Relaxed structures: Fm-3m AgBr(110) on P-1 Te3SeO8(001)

4 cells of AgBr(110) on 3 of Te3SeO8(001), with [1-1-2] along [010]; the film is strained by +2.9% and −2.5% in the plane and −0.1% along its normal. The learned potential PET-MAD placed the film on the substrate, for up to three pairs of terminations. DFT then relaxed up to 6 Å on each side of the interface, with the rest of the substrate held and the rest of the film rigid, and the same atoms of each slab alone.

The interface (44 Ag, 44 Br, 96 O, 12 Se and 36 Te atoms), relaxed in r2SCAN+rVV10:
232
Lattice="2.3746 6.4616 0 -12.0851 6.4616 0 0 0 57.6" pbc="T T F"
O -10.286 7.446 7.046
O -5.467 7.446 7.046
O -0.647 7.446 7.046
Se -1.789 2.131 7.316
Se -9.054 8.593 7.316
Se -4.234 8.593 7.316
O -2.673 3.495 7.874
O -9.938 9.957 7.874
O -5.118 9.957 7.874
O -4.907 5.043 8.447
O -0.088 5.043 8.447
Te -11.321 6.082 8.404
Te -6.501 6.082 8.404
Te -1.681 6.082 8.404
O -7.353 11.505 8.447
O -1.019 1.571 8.718
O -8.284 8.032 8.718
O -3.465 8.032 8.718
Te -3.919 3.761 9.694
Te 0.901 3.761 9.694
Te -6.364 10.222 9.694
O -10.802 7.267 9.839
O -5.982 7.267 9.839
O -1.162 7.267 9.839
O -7.457 5.164 9.954
O -2.637 5.164 9.954
O -9.902 11.625 9.954
Te -9.261 7.464 11.048
Te -4.441 7.464 11.048
Te 0.379 7.464 11.048
O -2.482 2.853 11.096
O -9.747 9.315 11.096
O -4.927 9.315 11.096
O -4.779 4.709 11.265
O 0.041 4.709 11.265
O -7.225 11.17 11.265
O -10.392 6.943 12.517
O -5.572 6.943 12.517
O -0.752 6.943 12.517
O -0.581 2.311 12.639
O -7.847 8.773 12.639
O -3.027 8.773 12.639
Te -5.907 4.142 12.719
Te -1.088 4.142 12.719
Te -8.353 10.604 12.719
O -7.728 6.478 13.805
O -2.908 6.478 13.805
O 1.912 6.478 13.805
O -4.37 4.356 13.905
O 0.45 4.356 13.905
O -6.815 10.818 13.905
Te -11.265 7.853 14.073
Te -6.446 7.853 14.073
Te -1.626 7.853 14.073
O -2.06 3.561 15.03
O -9.325 10.023 15.03
O -4.505 10.023 15.03
Te -8.672 5.529 15.33
Te -3.852 5.529 15.33
Te 0.967 5.529 15.33
O -10.268 6.553 15.279
O -5.448 6.553 15.279
O -0.628 6.553 15.279
O -0.425 1.631 15.914
O -7.691 8.092 15.914
O -2.871 8.092 15.914
Se -1.323 3.005 16.465
Se -8.588 9.467 16.465
Se -3.768 9.466 16.465
O -4.894 4.161 16.709
O -0.074 4.161 16.709
O -7.339 10.622 16.709
O -7.649 5.749 18.218
O -2.829 5.749 18.218
O 1.991 5.749 18.218
Se -11.22 6.905 18.462
Se -6.4 6.905 18.462
Se -1.58 6.905 18.462
O -0.032 1.817 19.013
O -7.297 8.279 19.013
O -2.477 8.279 19.013
O -2.274 3.357 19.648
Te -3.87 4.381 19.597
Te 0.95 4.381 19.597
O -9.539 9.818 19.648
O -4.719 9.818 19.648
Te -6.315 10.842 19.597
O -10.482 6.348 19.897
O -5.662 6.348 19.897
O -0.843 6.348 19.897
Te -1.277 2.057 20.853
Te -8.542 8.518 20.853
Te -3.722 8.518 20.853
O -8.172 5.554 21.022
O -3.353 5.554 21.022
O 1.467 5.554 21.022
O -4.814 3.431 21.122
O 0.006 3.431 21.122
O -7.26 9.893 21.122
Te -6.635 5.767 22.208
Te -1.815 5.767 22.208
Te -9.08 12.229 22.208
O 0.124 1.137 22.288
O -7.141 7.598 22.288
O -2.321 7.598 22.288
O -2.15 2.966 22.41
O -9.415 9.428 22.41
O -4.595 9.428 22.41
O -7.769 5.212 23.656
O -2.927 5.229 23.665
O 1.885 5.22 23.675
O -5.262 7.05 23.802
O -0.38 7.048 23.796
O -10.01 7.068 23.836
Te -5.73 8.908 23.85
Te -3.285 2.417 23.858
Te -10.512 8.908 23.897
O -5.077 4.712 24.913
O -0.276 4.76 24.995
O -4.181 9.097 25.014
O -7.531 11.226 24.97
O -1.773 2.652 25.091
O -8.965 9.124 25.085
Te -8.601 6.14 25.239
Te -3.858 6.154 25.205
Te 1.022 6.151 25.245
O 0.625 1.993 26.132
O -1.891 8.28 26.136
O -6.713 8.462 26.292
O -7.678 4.76 26.434
Te -6.036 3.799 26.462
Te -1.254 3.867 26.485
O -2.828 4.905 26.462
Te -8.453 10.326 26.503
O -10.083 11.316 26.456
O -5.265 6.349 26.879
O -9.932 6.427 26.976
O -0.219 6.394 27.059
Se -1.248 7.682 27.593
Se -10.801 7.797 27.553
Se -5.887 7.78 27.609
O -4.467 8.721 27.716
O -9.486 8.872 27.896
O -2.515 2.438 28.026
Br -0.226 3.736 29.776
Br -3.798 6.091 29.937
Ag -8.627 8.902 30.093
Br -6.113 10.149 30.055
Ag -2.791 3.097 30.342
Ag -6.188 4.979 30.268
Ag 1.703 5.357 30.262
Br -10.599 6.732 30.477
Ag -4.71 8.206 31.624
Ag -2.279 5.363 32.048
Br -7.156 6.987 31.997
Br 0.022 6.978 31.955
Ag 0.067 2.075 32.093
Br -4.84 3.242 32.081
Ag -9.42 5.167 32.35
Br -9.525 10.013 32.391
Br -1.214 3.677 34.001
Ag -5.986 5.19 34.013
Ag 1.177 5.291 34.097
Br -3.677 6.721 34.128
Br -10.895 6.833 34.24
Ag -8.353 8.337 34.219
Ag -1.207 8.352 34.189
Br -5.873 10.041 34.172
Ag 0.046 1.955 36.169
Br -4.783 3.57 36.169
Ag -9.612 5.185 36.169
Ag -2.382 5.185 36.169
Br -7.211 6.801 36.169
Br 0.019 6.801 36.169
Ag -4.81 8.416 36.169
Br -9.638 10.032 36.169
Ag -3.569 1.955 38.196
Br -1.168 3.57 38.196
Ag -5.997 5.185 38.196
Ag 1.233 5.185 38.196
Br -10.826 6.801 38.196
Br -3.596 6.801 38.196
Ag -8.425 8.416 38.196
Br -6.023 10.032 38.196
Ag 0.046 1.955 40.224
Br -4.783 3.57 40.224
Ag -9.612 5.185 40.224
Ag -2.382 5.185 40.224
Br -7.211 6.801 40.224
Br 0.019 6.801 40.224
Ag -4.81 8.416 40.224
Br -9.638 10.032 40.224
Ag -3.569 1.955 42.252
Br -1.168 3.57 42.252
Ag -5.997 5.185 42.252
Ag 1.233 5.185 42.252
Br -10.826 6.801 42.252
Br -3.596 6.801 42.252
Ag -8.425 8.416 42.252
Br -6.023 10.032 42.252
Ag 0.046 1.955 44.279
Br -4.783 3.57 44.279
Ag -9.612 5.185 44.279
Ag -2.382 5.185 44.279
Br -7.211 6.801 44.279
Br 0.019 6.801 44.279
Ag -4.81 8.416 44.279
Br -9.638 10.032 44.279
Ag -3.57 1.947 46.25
Ag -5.998 5.178 46.25
Ag 1.232 5.178 46.25
Ag -8.425 8.409 46.25
Br -1.17 3.573 46.346
Br -10.827 6.804 46.346
Br -3.597 6.804 46.346
Br -6.025 10.035 46.346
Br -4.774 3.57 48.268
Br -7.202 6.801 48.268
Br 0.028 6.801 48.268
Br -9.629 10.031 48.268
Ag 0.052 1.964 48.54
Ag -9.605 5.195 48.54
Ag -2.376 5.195 48.54
Ag -4.803 8.425 48.54
Ag -3.563 1.95 50.117
Ag -5.991 5.181 50.117
Ag 1.239 5.181 50.117
Ag -8.419 8.412 50.117
Br -1.168 3.573 50.487
Br -10.826 6.804 50.487
Br -3.596 6.804 50.487
Br -6.024 10.035 50.487

The strained slab of Fm-3m AgBr(110) alone (44 Ag and 44 Br atoms), relaxed in r2SCAN+rVV10:
88
Lattice="2.3746 6.4616 0 -12.0851 6.4616 0 0 0 34.56" pbc="T T F"
Br -1.452 3.419 6.816
Br -6.287 9.863 6.797
Br -10.612 7.288 6.875
Br -3.383 7.274 6.897
Ag -3.563 2.076 7.443
Ag -8.408 8.536 7.434
Ag -2.612 5.255 8.533
Ag -7.492 11.693 8.463
Ag 0.113 0.754 9.11
Ag -0.169 3.679 9.061
Ag -4.77 7.216 9.117
Ag -5.038 10.144 9.062
Br -7.394 6.689 9.387
Br -0.141 6.696 9.395
Br -4.727 3.748 9.5
Br -9.574 10.201 9.498
Ag -3.582 1.966 11.427
Ag -8.439 8.42 11.43
Br -1.235 3.518 11.513
Ag -6.013 5.242 11.542
Ag 1.216 5.237 11.544
Br -10.796 6.872 11.502
Br -3.559 6.872 11.498
Br -6.092 9.973 11.515
Ag 0.031 1.966 13.512
Br -4.797 3.581 13.512
Ag -9.626 5.197 13.512
Ag -2.396 5.197 13.512
Br -7.225 6.812 13.512
Br 0.005 6.812 13.512
Ag -4.824 8.428 13.512
Br -9.653 10.043 13.512
Ag -3.584 1.966 15.54
Br -1.183 3.581 15.54
Ag -6.011 5.197 15.54
Ag 1.219 5.197 15.54
Br -10.84 6.812 15.54
Br -3.61 6.812 15.54
Ag -8.439 8.428 15.54
Br -6.038 10.043 15.54
Ag 0.031 1.966 17.567
Br -4.797 3.581 17.567
Ag -9.626 5.197 17.567
Ag -2.396 5.197 17.567
Br -7.225 6.812 17.567
Br 0.005 6.812 17.567
Ag -4.824 8.428 17.567
Br -9.653 10.043 17.567
Ag -3.584 1.966 19.595
Br -1.183 3.581 19.595
Ag -6.011 5.197 19.595
Ag 1.219 5.197 19.595
Br -10.84 6.812 19.595
Br -3.61 6.812 19.595
Ag -8.439 8.428 19.595
Br -6.038 10.043 19.595
Ag 0.031 1.966 21.622
Br -4.797 3.581 21.622
Ag -9.626 5.197 21.622
Ag -2.396 5.197 21.622
Br -7.225 6.812 21.622
Br 0.005 6.812 21.622
Ag -4.824 8.428 21.622
Br -9.653 10.043 21.622
Ag -3.584 1.959 23.593
Ag -6.012 5.189 23.593
Ag 1.218 5.189 23.593
Ag -8.44 8.42 23.593
Br -1.184 3.584 23.69
Br -10.842 6.815 23.69
Br -3.612 6.815 23.69
Br -6.039 10.046 23.69
Br -4.788 3.581 25.611
Br -7.216 6.812 25.611
Br 0.014 6.812 25.611
Br -9.644 10.043 25.611
Ag 0.038 1.975 25.883
Ag -9.62 5.206 25.883
Ag -2.39 5.206 25.883
Ag -4.818 8.437 25.883
Ag -3.578 1.962 27.46
Ag -6.005 5.192 27.46
Ag 1.224 5.192 27.46
Ag -8.433 8.423 27.46
Br -1.183 3.585 27.831
Br -10.84 6.816 27.831
Br -3.611 6.816 27.831
Br -6.038 10.046 27.831
